Relaxed surfaces of Li2PbTeO6 (Pnn2)

Miller indices refer to the conventional cell with roughly a = 4.9 Å, b = 5.3 Å, c = 8.7 Å. A slab's termination, or an adsorbate's site, needn't be the most stable one. Unless it was free, the lattice is the bulk crystal's, which may come from another functional.

A (100) slab (12 Li, 36 O, 6 Pb and 6 Te atoms), relaxed in r2SCAN+rVV10 with the first 26 atoms held:
60
Lattice="5.2817 0 0 0 8.7091 0 0 0 29.0037" pbc="T T F"
O 0.797 1.117 11.832
O 3.69 2.539 11.848
O 0.913 3.852 11.887
O 3.438 5.471 12.218
O 1.049 6.894 12.203
O 3.554 8.207 12.164
Li 0 0.061 13.263
Li 2.641 3.397 13.263
Pb 0 5.22 13.263
Te 2.641 6.911 13.263
O 1.844 5.471 14.309
O 4.233 6.894 14.324
O 1.728 8.207 14.363
O 4.369 3.852 14.64
O 4.485 1.117 14.695
O 1.592 2.539 14.679
Pb 2.641 0.865 15.74
Te 0 2.556 15.74
Li 2.641 4.415 15.74
Li 0 7.751 15.74
O 0.797 1.117 16.786
O 3.69 2.539 16.801
O 0.913 3.852 16.84
O 3.554 8.207 17.117
O 3.438 5.471 17.172
O 1.049 6.894 17.156
O 1.023 6.827 7.286
O 3.444 8.316 7.337
O 3.499 5.389 7.402
Li 5.129 8.632 8.173
Te 2.647 6.992 8.279
Pb 5.257 5.432 8.533
Li 2.739 3.753 8.552
O 1.875 5.407 9.374
O 4.152 6.929 9.547
O 1.62 8.146 9.494
O 4.487 1.129 9.71
O 1.589 2.538 9.691
O 4.385 3.83 9.655
Pb 2.638 0.831 10.739
Te 0.003 2.541 10.789
Li 0.019 7.848 10.816
Li 2.598 4.427 10.883
Li 5.239 0.072 18.12
Li 2.66 3.494 18.187
Te 2.644 6.896 18.215
Pb 5.279 5.186 18.265
O 1.846 5.484 19.294
O 4.23 6.892 19.313
O 1.744 8.184 19.349
O 1.511 2.574 19.456
O 4.261 3.792 19.509
O 4.516 1.053 19.63
Pb 2.616 1.077 20.471
Li 0.098 8.108 20.452
Te 0.006 2.638 20.725
Li 2.488 4.277 20.831
O 0.858 1.034 21.602
O 3.664 2.472 21.718
O 0.803 3.961 21.667

A (213) slab (24 Li, 72 O, 12 Pb and 12 Te atoms), relaxed in r2SCAN+rVV10 with the first 47 atoms held:
120
Lattice="11.3262 0 0 2.7596 11.3361 0 0 0 24.9655" pbc="T T F"
O 5.94 6.437 10.483
Li 4.874 8.064 10.595
O 8.141 8.134 10.561
Li 10.537 8.064 10.595
O 3.265 4.664 10.657
O 10.055 0.978 10.759
O 0.943 2.659 10.815
O 12.319 5.528 11.63
O 3.154 7.353 11.62
O 9.883 3.419 11.722
Li 3.007 9.601 11.747
Li 8.67 9.601 11.747
O 7.316 1.836 11.818
O 5.121 0.053 11.885
Pb 2.881 0.085 11.974
Pb 8.544 0.085 11.974
O 5.431 9.297 11.999
Te 5.413 1.929 12.12
Te 11.076 1.929 12.12
O 7.966 5.859 12.233
O 3.477 2.115 12.257
O 5.678 3.812 12.335
O 0.802 0.342 12.431
Li 2.411 3.742 12.37
Li 8.074 3.742 12.37
O 10.351 7.992 12.534
O 12.566 9.673 12.59
O 9.856 1.206 13.405
O 12.017 3.031 13.394
Li 6.207 5.279 13.522
Li 11.87 5.279 13.522
O 10.18 10.433 13.497
O 7.613 8.85 13.593
Pb 3.177 7.099 13.749
O 5.418 7.067 13.66
Pb 8.841 7.099 13.749
O 2.968 4.974 13.773
Te 5.709 8.943 13.895
Te 11.372 8.943 13.895
O 5.503 1.537 14.008
O 3.774 9.129 14.032
Li 2.707 10.756 14.144
O 5.975 10.826 14.11
Li 8.37 10.756 14.144
O 12.425 7.356 14.206
O 7.888 3.67 14.309
O 10.103 5.351 14.364
O 3.761 9.383 7.21
O 4.296 3.904 7.398
O 6.363 10.566 7.4
O 4.995 4.773 7.972
O 12.207 10.261 7.98
O 1.091 0.72 8.065
O 9.924 8.797 8.05
O 7.517 6.809 8.385
O 8.007 0.993 8.507
Li 10.899 6.886 8.503
Li 5.334 6.976 8.46
Pb 2.29 8.795 8.542
Pb 7.642 8.964 8.487
Te 4.781 10.506 8.464
Li 10.471 1.158 8.553
O 10.078 3.06 8.677
Te 10.452 10.547 8.662
O 8.579 10.845 8.828
Li 4.624 0.901 9.021
O 12.449 5.34 8.958
O 3.385 6.926 9.014
O 5.621 8.819 9.093
Li 1.823 1.869 9.368
Li 8.36 2.683 9.386
O 2.96 0.258 9.83
O 12.305 7.753 9.826
O 7.543 4.429 9.948
O 9.77 6.167 9.943
O 3.464 9.94 9.864
Pb 10.928 4.279 10.052
O 5.222 2.289 10.185
Pb 5.323 4.408 10.288
Te 2.173 6.206 10.344
Te 7.879 6.288 10.29
O 10.579 10.042 10.465
Li 9.181 0.863 15.145
Li 3.88 1.062 15.194
O 5.182 4.588 15.228
O 10.084 8.321 15.156
O 12.303 10.073 15.197
O 7.736 6.159 15.347
O 2.9 2.723 15.404
O 0.585 0.563 15.49
Pb 0.723 2.81 15.508
Pb 6.382 2.856 15.557
Te 3.289 4.644 15.703
Te 8.97 4.653 15.734
Li 5.797 6.455 15.652
O 3.565 6.571 15.839
O 5.735 8.55 15.789
O 9.988 2.947 15.917
O 1.342 4.822 15.862
Li 3.849 8.352 16.297
O 8.08 10.554 16.331
O 7.643 1.069 16.398
O 5.117 1.803 16.855
Li 10.136 7.485 16.887
O 7.764 3.822 16.974
O 9.921 5.581 17.033
Li 11.847 5.873 17.166
Te 0.756 0.236 17.314
Pb 12.229 9.611 17.316
Li 9.054 2.169 17.41
O 3.213 9.69 17.399
Te 6.338 0.278 17.537
Li 3.304 2.414 17.518
O 3.546 4.312 17.486
O 11.9 7.677 17.63
Pb 6.612 9.42 17.585
O 5.354 11.316 17.621
O 1.017 2.074 17.654
O 10.216 0.352 17.799
O 10.296 10.133 17.971

A (001) slab (16 Li, 48 O, 8 Pb and 8 Te atoms), relaxed in r2SCAN+rVV10 with the first 44 atoms held:
80
Lattice="4.9535 0 0 0 10.5634 0 0 0 31.8383" pbc="T T F"
O 1.1 1.728 11.565
O 3.854 3.554 11.565
O 1.1 7.01 11.565
O 3.854 8.835 11.565
Li 0 0 12.127
Li 0 5.282 12.127
Pb 2.477 2.641 12.932
Pb 2.477 7.923 12.932
O 3.522 0.797 13.184
O 1.431 4.485 13.184
O 3.522 6.079 13.184
O 1.431 9.767 13.184
Te 2.477 0 14.623
O 1.416 1.592 14.606
O 3.538 3.69 14.606
Te 2.477 5.282 14.623
O 1.416 6.874 14.606
O 3.538 8.971 14.606
Li 0 2.641 15.463
Li 0 7.923 15.463
O 3.577 0.913 15.919
O 1.377 4.369 15.919
O 3.577 6.194 15.919
O 1.377 9.651 15.919
Li 2.477 2.641 16.482
Li 2.477 7.923 16.482
Pb 0 0 17.286
Pb 0 5.282 17.286
O 1.045 1.844 17.538
O 3.908 3.438 17.538
O 1.045 7.126 17.538
O 3.908 8.719 17.538
O 3.893 1.049 18.96
Te 0 2.641 18.977
O 1.061 4.233 18.96
O 3.893 6.33 18.96
Te 0 7.923 18.977
O 1.061 9.515 18.96
Li 2.477 0 19.818
Li 2.477 5.282 19.818
O 1.1 1.728 20.274
O 3.854 3.554 20.274
O 1.1 7.01 20.274
O 3.854 8.835 20.274
O 2.966 0.478 7.32
O 1.987 10.085 7.32
Pb 0 5.282 8.301
Pb 0 0 8.521
Li 2.699 2.024 8.509
Li 2.255 8.539 8.509
O 0.956 1.877 8.773
O 3.998 8.687 8.773
O 3.76 3.43 8.935
O 1.194 7.133 8.935
O 1.044 4.239 10.114
O 3.909 6.325 10.114
O 3.84 1.054 10.174
O 1.113 9.509 10.174
Te 4.923 2.685 10.251
Te 0.03 7.879 10.251
Li 2.477 5.282 10.845
Li 2.477 0 11.172
Li 0 0 20.918
Li 0 5.282 20.88
Pb 2.454 2.687 21.651
Pb 2.5 7.876 21.651
O 1.405 4.519 21.948
O 3.549 6.044 21.948
O 3.552 0.832 21.99
O 1.401 9.731 21.99
O 1.325 1.628 23.215
O 3.628 8.935 23.215
Te 2.477 0 23.325
O 3.499 3.641 23.297
O 1.455 6.922 23.297
Te 2.477 5.282 23.46
Li 0.254 3.168 23.962
Li 4.7 7.396 23.962
O 1.255 4.58 24.687
O 3.698 5.983 24.687

A (100) slab (20 Li, 60 O, 10 Pb and 10 Te atoms), relaxed in r2SCAN+rVV10 with the first 40 atoms held:
100
Lattice="5.2817 0 0 0 8.7091 0 0 0 38.9107" pbc="T T F"
O 4.369 3.852 14.64
O 4.485 1.117 14.695
O 1.592 2.539 14.679
Pb 2.641 0.865 15.74
Te 0 2.556 15.74
Li 2.641 4.415 15.74
Li 0 7.751 15.74
O 0.797 1.117 16.786
O 3.69 2.539 16.801
O 0.913 3.852 16.84
O 3.554 8.207 17.117
O 3.438 5.471 17.172
O 1.049 6.894 17.156
Li 0 0.061 18.217
Li 2.641 3.397 18.217
Pb 0 5.22 18.217
Te 2.641 6.911 18.217
O 1.844 5.471 19.262
O 4.233 6.894 19.278
O 1.728 8.207 19.317
O 4.485 1.117 19.648
O 1.592 2.539 19.633
O 4.369 3.852 19.594
Pb 2.641 0.865 20.694
Te 0 2.556 20.694
Li 2.641 4.415 20.694
Li 0 7.751 20.694
O 0.797 1.117 21.739
O 3.69 2.539 21.755
O 0.913 3.852 21.794
O 3.438 5.471 22.125
O 1.049 6.894 22.11
O 3.554 8.207 22.071
Li 0 0.061 23.17
Li 2.641 3.397 23.17
Pb 0 5.22 23.17
Te 2.641 6.911 23.17
O 1.844 5.471 24.216
O 4.233 6.894 24.231
O 1.728 8.207 24.27
O 1.027 6.805 7.273
O 3.444 8.3 7.325
O 3.505 5.377 7.39
Li 5.134 8.618 8.145
Te 2.653 6.971 8.265
Li 2.741 3.745 8.543
Pb 5.262 5.419 8.528
O 1.884 5.393 9.366
O 4.152 6.915 9.542
O 1.62 8.123 9.479
O 4.389 3.81 9.624
O 4.502 1.107 9.682
O 1.59 2.525 9.657
Pb 2.646 0.817 10.694
Te 0.011 2.527 10.761
Li 0.031 7.843 10.807
Li 2.6 4.426 10.896
O 0.816 1.103 11.801
O 3.675 2.514 11.79
O 0.892 3.849 11.86
O 3.451 5.47 12.236
O 1.051 6.881 12.202
O 3.541 8.244 12.182
Li 0.001 0.082 13.263
Li 2.7 3.304 13.284
Pb 0.012 5.223 13.272
Te 2.647 6.925 13.267
O 1.842 5.484 14.322
O 4.238 6.898 14.331
O 1.721 8.215 14.373
O 4.362 3.86 24.538
O 4.483 1.13 24.589
O 1.597 2.544 24.58
Pb 2.653 0.868 25.639
Te 0.006 2.57 25.644
Li 2.642 4.437 25.648
Li 0.059 7.658 25.627
O 0.81 1.116 26.674
O 3.692 2.526 26.708
O 0.901 3.889 26.729
O 3.456 5.457 27.109
O 1.034 6.869 27.121
O 3.533 8.203 27.051
Li 5.241 0.071 28.015
Li 2.672 3.489 28.104
Te 2.652 6.882 28.149
Pb 0.006 5.171 28.217
O 1.861 5.462 29.229
O 4.231 6.879 29.254
O 1.748 8.164 29.287
O 1.511 2.56 29.368
O 4.261 3.769 29.432
O 4.525 1.039 29.545
Pb 2.622 1.064 30.383
Li 0.1 8.1 30.367
Te 0.012 2.617 30.646
Li 2.493 4.263 30.765
O 0.864 1.022 31.521
O 3.667 2.451 31.638
O 0.803 3.945 31.585
